Relaxed crystal structures

HfZr3O8 (I-42m), relaxed in PBE0:
{"group": "I-42m", "cell": {"a": 5.071, "c": 10.397}, "sites": [["Hf", "2a", 0, 0, 0], ["Zr", "2b", 0, 0, 0.5], ["Zr", "4d", 0, 0.5, 0.25], ["O", "8i", 0.2501, 0.2501, 0.099], ["O", "8i", 0.2483, 0.2483, 0.8493]]}

LaZrSbO6 (P312), relaxed in PBE0:
{"group": "P312", "cell": {"a": 5.401, "c": 5.147}, "sites": [["La", "1a", 0, 0, 0], ["Zr", "1d", "1/3", "2/3", 0.5], ["Sb", "1f", "2/3", "1/3", 0.5], ["O", "6l", 0.3745, 0.0154, 0.2861]]}
